Relaxed structures from a DFT study of an O vacancy in amorphous In-Ga-Zn oxide (In:Ga:Zn = 1:3:2)

They can include metastable forms and reference structures, such as a clean host or a free molecule. Learned potentials proposed many of the starting structures, and made any amorphous part.

A periodic cell (Ga36In12O95Zn24, charge +2), relaxed in r2SCAN:
167
Lattice="12.8171 0 0 0 12.8171 0 0 0 12.8171" pbc="T T T"
O 12.774 0.466 0.055
Ga 3.351 10.339 0.129
O 4.986 9.486 0.422
O 12.591 10.804 0.523
O 2.862 12.059 0.463
Ga 2.797 5.07 0.62
O 11.268 6.11 0.551
Ga 12.758 5.105 0.653
Ga 8.807 9.124 0.719
O 6.228 7.049 0.751
Ga 9.771 0.616 0.916
O 12.619 3.26 1.02
Zn 4.349 7.653 1.016
In 0.541 8.93 1.013
O 5.983 12.256 0.966
Ga 4.297 2.643 1.147
O 4.361 4.49 1.454
O 8.319 1.383 1.637
O 8.849 7.48 1.559
O 2.516 9.425 1.572
Zn 6.181 10.396 1.618
Zn 7.856 3.396 1.658
O 1.392 5.633 1.658
Ga 12.579 12.235 1.737
Ga 6.678 0.728 2.047
O 8.077 10.207 2.017
Zn 2.725 0.131 2.181
O 6.054 2.523 2.255
Ga 7.199 7.088 2.309
O 10.842 12.758 2.265
In 10.677 6.845 2.439
O 12.22 8.288 2.501
O 3.541 1.788 2.6
Ga 0.236 2.454 2.649
O 0.81 0.696 2.659
O 4.224 6.906 2.777
O 9.029 4.409 2.879
Ga 4.874 5.195 3.065
O 11.814 5.207 3.083
O 6.699 5.452 3.052
O 4.968 10.453 3.144
Ga 3.14 10.149 3.217
O 0.053 11.059 3.25
O 11.355 2.321 3.46
Zn 0.877 5.362 3.574
Ga 10.636 3.977 3.67
O 6.184 0.383 3.791
O 1.231 3.428 3.8
O 7.193 8.229 3.756
Ga 8.288 9.732 3.827
O 2.671 11.815 3.781
Ga 10.856 0.598 4.021
In 11.509 9.633 3.983
Ga 5.777 2.252 4.193
O 10.217 7.815 4.242
Ga 7.877 4.754 4.343
O 4.566 3.92 4.412
Ga 3.527 7.339 4.413
O 2.761 8.96 4.532
O 9.757 10.623 4.506
Ga 5.631 11.556 4.464
Ga 0.898 12.202 4.526
In 2.868 2.475 4.564
O 2.294 6.034 4.659
O 7.316 3.058 4.848
O 7.227 10.791 4.944
O 9.348 0.724 5.019
O 12.1 0.072 5.246
O 10.015 4.175 5.406
O 4.904 6.696 5.434
O 1.847 0.898 5.459
Zn 6.674 7.546 5.466
O 4.682 1.632 5.685
O 12.704 5.794 5.744
Zn 11.367 7.292 5.69
O 7.65 5.863 5.76
O 12.308 9.048 5.833
Zn 1.452 9.148 5.964
In 8.669 11.863 6.038
In 8.909 2.417 6.121
O 4.791 11.37 6.081
O 1.267 11.098 6.166
Ga 1.601 5.947 6.371
In 3.031 12.306 6.409
In 4.637 4.933 6.465
Zn 12.64 1.086 6.842
O 2.567 4.386 6.863
In 11.59 4.518 6.908
O 2.1 7.603 7.047
O 7.547 1.079 7.097
O 6.71 8.544 7.131
Ga 5.788 1.812 7.17
Zn 8.859 5.588 7.166
Zn 12.227 10.551 7.217
O 11.27 2.468 7.296
Zn 5.745 10.203 7.276
O 10.602 6.507 7.391
O 5.8 3.633 7.535
O 10.206 11.156 7.569
O 7.424 11.202 7.781
O 8.936 3.611 7.853
O 1.291 1.715 8.063
O 4.577 6.324 8.235
Ga 1.703 3.484 8.293
O 12.475 12.422 8.332
O 0.226 4.604 8.437
Ga 3.29 7.76 8.436
Ga 8.816 10.233 8.482
O 2.976 12.23 8.492
In 6.44 7.182 8.59
O 4.042 9.466 8.612
O 12.261 9.089 8.66
O 5.528 1.056 8.815
Ga 10.222 2.645 8.85
Ga 11.003 7.779 8.757
Zn 7.124 3.927 8.922
O 7.896 5.767 8.903
Ga 1.3 0.112 9.133
O 9.246 8.565 9.069
In 7.604 0.52 9.232
Ga 10.784 12.14 9.219
O 9.812 0.92 9.267
Zn 3.972 0.703 9.745
O 2.796 3.71 9.772
Ga 3.293 10.737 9.842
Zn 3.964 5.282 9.947
O 2.624 6.817 9.865
O 8.979 11.393 9.933
Zn 9.478 5.578 10.075
O 7.632 2.535 10.201
O 11.225 6.595 10.159
O 10.403 3.859 10.253
Zn 12.393 4.773 10.296
Zn 0.207 9.794 10.293
O 1.504 11.285 10.334
O 2.233 1.032 10.649
O 6.348 7.74 10.577
O 11.585 11.164 10.595
O 5.648 4.757 10.744
Zn 8.272 8.35 10.755
O 4.457 11.898 10.857
O 0.14 2.874 10.995
Ga 1.988 2.825 11.183
O 3.288 9.475 11.293
O 7.096 12.779 11.26
Ga 1.747 7.033 11.438
Zn 5.114 8.832 11.389
Zn 6.193 3.003 11.477
O 8.806 6.67 11.547
Zn 9.043 3.003 11.551
Ga 8.239 11.426 11.608
O 0.764 5.447 11.767
O 0.591 8.435 11.792
In 6.897 5.896 12.002
Zn 10.796 7.253 11.952
Zn 1.47 12.485 11.97
O 7.763 9.709 12.072
Ga 5.437 12.799 12.112
Ga 11.094 10.801 12.279
O 5.057 1.785 12.447
Ga 12.131 2.117 12.43
O 10.306 1.927 12.547
O 7.651 3.955 12.635
O 3.22 6.654 12.566
O 10.432 9.091 12.632
O 2.734 3.302 12.788
O 9.627 11.851 12.761

A periodic cell (Ga36In12O95Zn24, charge +2), relaxed in HSE06:
167
Lattice="12.8171 0 0 0 12.8171 0 0 0 12.8171" pbc="T T T"
O 12.764 0.456 0.065
Ga 3.339 10.318 0.165
O 4.971 9.456 0.422
O 12.559 10.808 0.543
O 2.854 12.035 0.471
Ga 2.785 5.053 0.632
O 11.238 6.086 0.557
Ga 12.734 5.094 0.686
O 6.232 7.027 0.748
Ga 8.792 9.123 0.703
Ga 9.766 0.631 0.911
O 12.634 3.245 1.03
Zn 4.356 7.617 1.017
In 0.528 8.951 1.013
O 5.972 12.278 0.953
Ga 4.288 2.639 1.143
O 4.339 4.475 1.472
O 8.306 1.401 1.602
O 8.849 7.493 1.567
O 2.49 9.412 1.598
Zn 6.163 10.414 1.576
Zn 7.859 3.415 1.654
O 1.384 5.612 1.662
Ga 12.55 12.234 1.755
Ga 6.664 0.765 2.01
O 8.053 10.201 1.997
Zn 2.712 0.097 2.185
O 6.058 2.55 2.262
Ga 7.205 7.066 2.298
O 10.823 12.788 2.276
In 10.682 6.84 2.43
O 12.201 8.297 2.475
O 3.555 1.744 2.576
Ga 0.265 2.441 2.649
O 0.805 0.677 2.66
O 4.24 6.879 2.789
O 9.059 4.407 2.869
Ga 4.893 5.169 3.072
O 11.833 5.202 3.06
O 6.717 5.432 3.05
O 4.95 10.49 3.106
Ga 3.143 10.114 3.231
O 12.799 11.074 3.285
O 11.389 2.336 3.459
Zn 0.899 5.312 3.57
Ga 10.662 3.982 3.665
O 7.164 8.216 3.733
O 6.21 0.414 3.757
O 1.29 3.385 3.793
Ga 8.225 9.725 3.796
O 2.631 11.764 3.765
Ga 10.89 0.637 4.028
In 11.496 9.594 3.983
Ga 5.82 2.273 4.206
O 10.242 7.773 4.231
Ga 7.919 4.736 4.328
O 4.568 3.899 4.413
Ga 3.536 7.3 4.419
Ga 5.61 11.616 4.393
In 2.914 2.401 4.538
O 9.722 10.55 4.492
Ga 0.897 12.191 4.539
O 2.814 8.937 4.564
O 2.271 6.04 4.668
O 7.365 3.053 4.852
O 7.188 10.807 4.919
O 9.389 0.728 5.051
O 12.131 0.121 5.255
O 10.044 4.14 5.397
O 4.904 6.621 5.426
Zn 6.672 7.464 5.428
O 1.929 0.837 5.456
O 4.749 1.649 5.686
O 12.683 5.74 5.744
O 7.73 5.866 5.713
Zn 11.378 7.262 5.689
O 12.306 9.023 5.817
Zn 1.45 9.104 5.953
O 4.8 11.39 6.019
In 8.777 11.816 5.969
In 8.932 2.428 6.154
O 1.248 11.062 6.175
Ga 1.57 5.923 6.367
In 3.016 12.213 6.445
In 4.585 4.905 6.487
Zn 12.621 1.096 6.887
O 2.544 4.392 6.884
In 11.561 4.513 6.927
Zn 6.034 10.236 6.902
O 2.032 7.563 7.062
O 6.695 8.479 7.078
O 7.581 1.153 7.174
Ga 5.812 1.833 7.193
Zn 8.849 5.651 7.183
Zn 12.263 10.524 7.233
O 11.246 2.474 7.321
O 10.615 6.517 7.409
O 5.798 3.658 7.538
O 7.596 11.159 7.61
O 10.315 11.185 7.585
O 8.971 3.672 7.864
O 1.302 1.73 8.056
O 4.51 6.325 8.246
Ga 1.683 3.493 8.307
O 0.191 4.586 8.45
O 12.501 12.47 8.383
Ga 3.175 7.731 8.48
Ga 8.925 10.273 8.475
O 2.962 12.225 8.506
In 6.34 7.211 8.584
O 12.307 9.072 8.664
O 3.86 9.41 8.684
O 5.556 1.082 8.839
Ga 11.031 7.789 8.767
Ga 10.225 2.687 8.881
Zn 7.134 3.974 8.911
O 7.852 5.836 8.888
O 9.297 8.611 9.08
Ga 1.317 0.15 9.155
Ga 10.819 12.193 9.231
In 7.644 0.622 9.281
O 9.85 0.967 9.33
Zn 3.995 0.653 9.73
O 2.777 3.706 9.779
O 2.554 6.761 9.898
Ga 3.236 10.71 9.871
O 8.917 11.477 9.885
Zn 3.939 5.275 9.963
Zn 9.461 5.623 10.047
O 7.655 2.6 10.212
O 11.213 6.615 10.171
O 10.396 3.904 10.272
Zn 12.383 4.776 10.314
Zn 0.196 9.801 10.313
O 1.475 11.304 10.355
O 6.323 7.79 10.55
O 11.517 11.122 10.589
O 2.249 1.032 10.656
Zn 8.244 8.371 10.717
O 5.64 4.786 10.759
O 4.454 11.872 10.866
O 0.142 2.855 11.005
Ga 1.986 2.818 11.186
O 3.231 9.474 11.344
O 7.093 12.811 11.268
Zn 5.06 8.859 11.356
Zn 6.203 3.035 11.488
O 8.778 6.699 11.529
Ga 1.712 7.012 11.476
Zn 9.065 3.057 11.584
Ga 8.238 11.453 11.586
O 0.727 5.437 11.801
O 0.572 8.426 11.818
In 6.894 5.916 11.987
Zn 10.771 7.247 11.97
O 7.78 9.738 12.049
Zn 1.476 12.492 11.985
Ga 5.428 12.808 12.1
Ga 11.074 10.801 12.291
Ga 12.139 2.11 12.442
O 5.074 1.798 12.452
O 10.315 1.943 12.559
O 7.655 3.994 12.639
O 3.196 6.636 12.584
O 10.421 9.095 12.644
O 9.619 11.873 12.748
O 2.734 3.295 12.787

A periodic cell (Ga36In12O95Zn24, charge +2), relaxed in r2SCAN:
167
Lattice="12.8171 0 0 0 12.8171 0 0 0 12.8171" pbc="T T T"
O 12.796 0.465 0.059
Ga 3.335 10.315 0.161
O 11.231 6.085 0.547
O 12.445 10.793 0.482
O 2.873 12.054 0.471
Ga 2.757 5.043 0.619
O 4.922 9.468 0.628
Ga 12.735 5.104 0.678
O 6.211 7.055 0.737
Ga 8.75 9.132 0.811
Ga 9.743 0.617 0.884
O 6.087 12.277 0.901
O 12.609 3.249 1.024
Zn 4.316 7.601 0.997
In 0.482 8.975 1.015
Ga 4.283 2.636 1.144
O 4.329 4.483 1.451
O 8.329 1.445 1.62
Zn 7.86 3.455 1.647
O 8.799 7.466 1.587
O 2.434 9.469 1.604
O 1.375 5.612 1.682
Zn 6.231 10.436 1.655
Ga 12.523 12.211 1.709
Ga 6.699 0.76 2.026
O 8.135 10.254 2.144
Zn 2.696 0.124 2.185
O 6.047 2.546 2.224
O 10.798 12.755 2.248
Ga 7.133 7.113 2.329
In 10.621 6.798 2.442
O 12.114 8.293 2.447
O 3.545 1.768 2.606
Ga 0.225 2.43 2.646
O 0.774 0.66 2.66
O 4.254 6.91 2.787
O 9.044 4.452 2.898
O 6.681 5.449 3.032
Ga 4.853 5.182 3.053
O 11.817 5.193 3.08
Ga 3.167 10.166 3.218
O 4.981 10.551 3.172
O 12.812 11.026 3.226
O 11.341 2.31 3.452
Zn 0.879 5.336 3.605
Ga 10.642 3.971 3.693
O 6.22 0.417 3.774
O 1.224 3.396 3.807
O 7.163 8.242 3.792
O 2.637 11.812 3.801
Ga 8.269 9.736 3.928
Ga 10.841 0.59 4.008
In 11.477 9.58 4.003
Ga 5.757 2.282 4.15
Ga 7.854 4.789 4.331
O 10.213 7.745 4.269
O 4.556 3.932 4.41
Ga 3.554 7.343 4.418
O 2.819 8.978 4.544
Ga 5.653 11.619 4.506
Ga 0.855 12.172 4.495
In 2.859 2.453 4.58
O 2.307 6.05 4.662
O 9.755 10.554 4.662
O 7.302 3.083 4.808
O 9.344 0.701 5.027
O 7.217 10.816 5.043
O 12.08 0.057 5.234
O 10.055 4.12 5.441
O 1.799 0.876 5.484
O 4.925 6.731 5.461
Zn 6.69 7.573 5.526
O 4.653 1.632 5.621
O 12.745 5.699 5.734
Zn 11.392 7.182 5.669
O 7.673 5.876 5.767
O 12.331 8.951 5.821
Zn 1.475 9.093 5.944
In 8.86 2.409 6.077
O 1.23 11.043 6.144
O 4.826 11.459 6.136
In 8.681 11.877 6.113
Ga 1.627 5.935 6.383
In 2.983 12.249 6.404
In 4.664 4.98 6.487
Zn 12.741 1.102 6.791
O 2.617 4.393 6.877
In 11.642 4.429 6.942
O 7.484 1.064 7.027
Ga 5.737 1.829 7.106
O 2.137 7.586 7.058
Zn 8.891 5.537 7.161
O 6.735 8.624 7.161
Zn 12.273 10.457 7.201
Zn 5.758 10.266 7.329
O 11.308 2.394 7.383
O 10.672 6.371 7.38
O 5.811 3.636 7.496
O 10.23 11.134 7.658
O 8.905 3.517 7.846
O 7.51 11.286 7.942
O 1.361 1.734 8.072
Ga 1.767 3.498 8.317
O 4.658 6.376 8.271
O 12.57 12.427 8.277
Ga 3.341 7.778 8.447
O 0.286 4.606 8.451
Ga 8.853 10.121 8.497
O 2.983 12.217 8.49
In 6.544 7.245 8.633
O 4.041 9.505 8.574
Ga 11.024 7.711 8.705
O 12.263 9.063 8.674
O 5.472 1.114 8.761
O 9.239 8.354 8.788
Ga 10.164 2.552 8.861
Zn 7.105 3.912 8.915
O 7.904 5.717 8.883
Ga 1.348 0.123 9.138
Ga 10.93 12.17 9.121
In 7.5 0.55 9.16
O 9.735 0.769 9.27
Zn 3.953 0.731 9.725
O 2.84 3.725 9.81
O 2.625 6.831 9.857
Ga 3.341 10.72 9.873
Zn 3.989 5.333 9.975
Zn 9.492 5.584 10.045
O 7.615 2.52 10.202
O 10.376 3.819 10.22
O 11.262 6.565 10.153
Zn 12.401 4.766 10.293
Zn 0.21 9.802 10.293
O 8.89 10.473 10.3
O 1.534 11.26 10.356
O 6.476 7.845 10.595
O 11.576 11.227 10.558
O 2.228 1.034 10.658
O 5.678 4.813 10.752
Zn 8.425 8.539 10.761
O 4.47 11.962 10.83
O 0.139 2.876 10.993
O 7.103 12.726 11.143
Ga 1.986 2.829 11.186
O 3.479 9.495 11.321
Ga 1.744 7.027 11.435
Zn 6.204 3.077 11.499
O 8.844 6.761 11.477
Zn 9.043 3.018 11.55
Zn 5.424 8.987 11.625
Ga 8.083 11.325 11.691
O 0.757 5.446 11.79
O 0.63 8.466 11.796
Zn 10.779 7.237 11.948
In 6.954 5.988 11.958
Zn 1.486 12.477 11.975
Ga 5.462 0.022 12.077
Ga 10.966 10.793 12.194
O 5.085 1.813 12.437
Ga 12.138 2.109 12.428
O 7.453 9.73 12.396
O 10.312 1.91 12.511
O 7.687 4.019 12.619
O 3.197 6.616 12.565
O 10.281 9.094 12.558
O 9.537 11.866 12.721
O 2.711 3.266 12.809

A periodic cell (Ga36In12O95Zn24, charge +2), relaxed in HSE06:
167
Lattice="12.8171 0 0 0 12.8171 0 0 0 12.8171" pbc="T T T"
O 12.791 0.455 0.068
Ga 3.334 10.297 0.199
O 12.402 10.793 0.507
O 2.865 12.03 0.483
Ga 2.74 5.022 0.633
O 11.202 6.074 0.556
Ga 12.705 5.093 0.714
O 6.213 7.037 0.74
O 4.909 9.438 0.666
Ga 8.724 9.144 0.808
Ga 9.741 0.628 0.875
O 6.092 12.304 0.875
O 12.612 3.234 1.031
Zn 4.315 7.567 1.005
In 0.476 9.001 1.025
Ga 4.28 2.631 1.136
O 4.311 4.468 1.461
O 8.323 1.464 1.581
Zn 7.871 3.471 1.632
O 8.792 7.491 1.604
O 2.415 9.465 1.634
Zn 6.223 10.463 1.626
O 1.365 5.584 1.689
Ga 12.499 12.211 1.724
Ga 6.696 0.793 1.991
Zn 2.686 0.093 2.191
O 6.053 2.569 2.22
O 8.122 10.261 2.153
Ga 7.131 7.11 2.329
O 10.785 12.786 2.255
In 10.622 6.803 2.434
O 12.088 8.312 2.421
O 3.565 1.729 2.584
Ga 0.248 2.419 2.643
O 0.77 0.646 2.66
O 4.263 6.883 2.801
O 9.064 4.453 2.884
O 6.693 5.446 3.033
Ga 4.868 5.157 3.053
O 11.827 5.192 3.051
Ga 3.183 10.141 3.236
O 4.979 10.598 3.156
O 12.754 11.04 3.256
O 11.369 2.327 3.448
Zn 0.895 5.288 3.603
O 6.261 0.446 3.743
Ga 10.66 3.978 3.681
O 1.276 3.352 3.797
O 7.135 8.246 3.788
O 2.607 11.77 3.791
Ga 8.22 9.738 3.925
Ga 10.873 0.627 4.011
In 11.466 9.552 4.005
Ga 5.792 2.308 4.147
Ga 7.887 4.785 4.314
O 10.234 7.716 4.258
O 4.556 3.916 4.403
Ga 3.561 7.309 4.428
Ga 5.649 11.685 4.462
Ga 0.857 12.157 4.511
In 2.895 2.377 4.554
O 2.868 8.958 4.569
O 2.288 6.053 4.668
O 9.729 10.499 4.667
O 7.337 3.09 4.802
O 9.384 0.714 5.052
O 7.198 10.841 5.068
O 12.108 0.098 5.238
O 10.078 4.093 5.423
O 1.866 0.819 5.493
O 4.923 6.676 5.467
Zn 6.687 7.514 5.511
O 4.708 1.646 5.602
O 12.726 5.639 5.717
O 7.744 5.888 5.722
Zn 11.404 7.153 5.662
O 12.332 8.926 5.802
Zn 1.478 9.052 5.934
In 8.872 2.429 6.088
O 1.216 11.008 6.15
O 4.841 11.492 6.094
In 8.798 11.856 6.075
Ga 1.592 5.903 6.373
In 2.972 12.156 6.443
In 4.609 4.962 6.505
Zn 12.745 1.111 6.819
O 2.595 4.395 6.893
In 11.618 4.42 6.951
Zn 6.081 10.348 7.01
O 7.504 1.131 7.064
Ga 5.749 1.85 7.107
O 2.058 7.537 7.067
O 6.726 8.575 7.139
Zn 8.887 5.608 7.174
Zn 12.295 10.414 7.213
O 11.299 2.4 7.398
O 10.695 6.369 7.39
O 5.802 3.658 7.49
O 10.338 11.144 7.666
O 8.934 3.568 7.841
O 7.67 11.295 7.841
O 1.371 1.754 8.069
Ga 1.747 3.512 8.332
O 4.576 6.377 8.287
O 12.601 12.475 8.32
O 0.257 4.597 8.456
Ga 3.206 7.749 8.491
Ga 8.969 10.143 8.501
O 2.97 12.221 8.503
In 6.424 7.265 8.642
O 3.806 9.458 8.611
Ga 11.076 7.704 8.713
O 12.326 9.036 8.681
O 5.488 1.124 8.756
O 9.32 8.383 8.781
Ga 10.162 2.577 8.871
Zn 7.124 3.949 8.883
O 7.859 5.782 8.862
Ga 10.973 12.212 9.134
Ga 1.368 0.162 9.156
In 7.522 0.625 9.165
O 9.75 0.788 9.279
Zn 3.974 0.685 9.707
O 2.821 3.723 9.819
O 2.544 6.776 9.896
Ga 3.294 10.688 9.902
Zn 3.957 5.331 9.999
Zn 9.474 5.617 10.014
O 7.625 2.565 10.189
O 10.363 3.844 10.221
O 11.252 6.569 10.166
Zn 12.39 4.764 10.305
Zn 0.213 9.807 10.312
O 8.822 10.46 10.291
O 1.519 11.273 10.383
O 6.462 7.878 10.588
O 11.53 11.193 10.553
O 2.244 1.036 10.665
Zn 8.406 8.537 10.717
O 5.664 4.847 10.771
O 4.467 11.944 10.839
O 0.141 2.858 11
O 7.101 12.736 11.109
Ga 1.983 2.822 11.19
O 3.475 9.496 11.37
Zn 6.212 3.108 11.493
O 8.819 6.771 11.462
Ga 1.702 7.003 11.48
Zn 9.057 3.048 11.561
Zn 5.421 9.021 11.641
Ga 8.069 11.338 11.684
O 0.716 5.432 11.826
O 0.62 8.464 11.83
In 6.947 6.004 11.951
Zn 10.743 7.228 11.963
Zn 1.499 12.486 11.988
Ga 5.464 0.037 12.053
Ga 10.943 10.792 12.202
O 5.104 1.826 12.433
Ga 12.144 2.099 12.436
O 7.418 9.771 12.419
O 10.32 1.912 12.505
O 10.239 9.103 12.546
O 7.693 4.045 12.609
O 3.168 6.597 12.589
O 9.522 11.881 12.711
O 2.709 3.254 12.81

A periodic cell (Ga36In12O95Zn24, charge +2), relaxed in r2SCAN:
167
Lattice="12.8171 0 0 0 12.8171 0 0 0 12.8171" pbc="T T T"
O 12.625 0.356 0.024
O 2.827 3.432 0.027
O 4.591 9.467 0.006
O 2.917 12.186 0.358
O 12.536 10.69 0.46
O 11.673 6.558 0.625
Ga 12.725 5.055 0.748
O 6.237 7.169 0.74
Zn 4.355 7.687 0.728
O 5.887 12.206 0.83
O 12.635 3.183 0.944
Ga 2.861 5.161 0.887
Ga 9.691 0.56 1.017
In 0.204 8.753 1.107
Ga 9.29 9.086 1.108
Ga 4.185 2.726 1.223
Zn 6.115 10.27 1.205
O 2.254 9.527 1.432
O 5.954 2.44 1.64
Zn 7.775 3.261 1.588
O 8.903 7.289 1.577
O 8.243 1.244 1.827
O 1.331 5.521 1.782
Ga 12.483 12.061 1.754
Ga 6.492 0.702 1.932
O 7.986 10.073 1.948
O 4.092 4.449 2.018
O 10.944 9.052 1.983
Zn 2.661 0.066 2.107
Ga 7.214 7.04 2.29
O 10.76 12.592 2.324
O 3.737 7.033 2.425
O 3.333 1.766 2.524
In 10.779 6.895 2.545
O 0.709 0.592 2.597
Ga 0.059 2.319 2.584
O 8.777 4.239 2.945
O 11.624 5.01 2.863
O 0.333 7.777 2.931
O 4.938 10.358 2.851
O 6.433 5.508 3.044
Ga 3.102 10.085 3.041
O 11.123 2.223 3.256
Ga 2.12 7.39 3.265
O 0.035 10.96 3.291
Ga 4.522 5.605 3.423
Ga 10.429 3.874 3.642
O 5.818 0.407 3.656
Zn 0.576 5.143 3.714
O 2.706 11.76 3.696
O 7.211 8.136 3.785
Ga 8.093 9.756 3.788
O 0.871 3.237 3.927
Ga 10.834 0.552 4.033
In 11.467 9.56 4.024
Ga 5.399 11.48 4.237
Ga 7.507 4.601 4.257
O 2.617 8.853 4.274
In 2.675 2.447 4.406
O 2.311 5.875 4.353
O 10.452 7.66 4.398
Ga 0.946 12.116 4.522
O 9.633 10.457 4.567
Ga 5.61 1.948 4.688
O 4.466 3.438 4.731
O 7.081 10.921 4.829
O 7.2 2.861 4.898
O 9.367 0.7 5.121
O 4.833 6.217 5.149
O 12.145 0.086 5.21
Zn 6.475 7.263 5.339
O 1.887 0.826 5.427
O 10.139 4.051 5.447
O 0.065 5.757 5.705
O 7.567 5.627 5.751
Zn 11.616 7.3 5.84
O 12.417 9.082 5.865
Zn 1.615 9.204 5.859
O 4.637 11.043 5.873
In 8.783 11.765 5.996
Ga 1.87 6.062 6.139
O 4.796 1.09 6.161
In 8.84 2.403 6.19
O 1.351 11.115 6.193
In 3.166 12.342 6.471
In 4.745 4.777 6.581
Zn 0.007 1.144 6.736
Zn 6.143 10.152 6.663
In 11.732 4.493 6.881
O 2.65 4.564 6.921
O 6.528 8.333 6.916
Zn 8.955 5.608 7.015
O 2.201 7.656 6.979
Zn 12.424 10.497 7.275
O 7.612 1.04 7.394
O 11.484 2.474 7.382
O 10.715 6.467 7.436
O 7.731 10.885 7.536
Ga 5.806 1.619 7.585
O 5.804 3.474 7.731
O 10.509 11.229 7.701
O 1.592 1.949 7.874
O 9.053 3.594 7.879
Ga 1.804 3.701 8.33
O 4.62 6.307 8.283
O 12.746 12.663 8.418
O 0.249 4.637 8.528
Ga 3.245 7.66 8.494
In 6.461 7.279 8.618
Ga 9.105 10.295 8.572
O 2.865 12.191 8.571
O 12.458 9.055 8.747
O 7.941 5.823 8.754
Ga 11.131 7.788 8.811
Ga 10.385 2.683 8.872
Zn 7.242 3.988 8.926
Ga 1.497 0.569 9.072
O 3.952 9.252 9.083
O 5.468 1 9.244
O 9.425 8.611 9.168
Ga 11.086 12.284 9.216
In 7.832 0.665 9.489
O 10.048 0.99 9.458
Ga 3.432 10.883 9.739
O 2.495 6.625 9.835
O 2.902 3.613 9.891
Zn 9.474 5.658 9.945
O 8.923 11.501 9.962
Zn 4.029 5.354 10.097
Zn 4.025 1.812 10.174
O 11.288 6.581 10.195
O 7.719 2.656 10.259
O 10.405 3.928 10.278
Zn 12.282 4.756 10.305
Zn 0.387 9.671 10.437
O 6.467 7.854 10.568
O 11.799 11.187 10.552
O 2.168 1.135 10.724
O 5.694 4.789 10.821
O 4.842 11.346 10.859
O 0.025 2.756 10.957
Zn 8.409 8.507 10.957
Zn 5.628 9.5 11.145
O 2.058 10.687 11.062
O 7.224 0.156 11.439
Ga 1.789 3.104 11.363
O 8.855 6.654 11.503
Ga 1.667 6.803 11.451
Zn 6.271 3.025 11.597
Zn 9.102 3.121 11.605
Ga 8.204 11.462 11.678
O 0.762 5.165 11.792
O 0.669 8.286 11.869
Ga 5.426 12.761 11.932
O 4.849 1.727 12.007
In 6.929 6.014 11.991
Zn 10.728 7.216 11.956
O 7.402 9.895 12.044
Zn 1.433 12.6 11.993
O 10.107 9.16 12.207
Ga 11.078 10.817 12.165
Ga 12.012 2.017 12.408
O 3.217 6.466 12.46
O 7.695 4.047 12.646
O 10.204 1.942 12.687
Ga 2.988 10.398 12.768
O 9.654 11.848 12.759
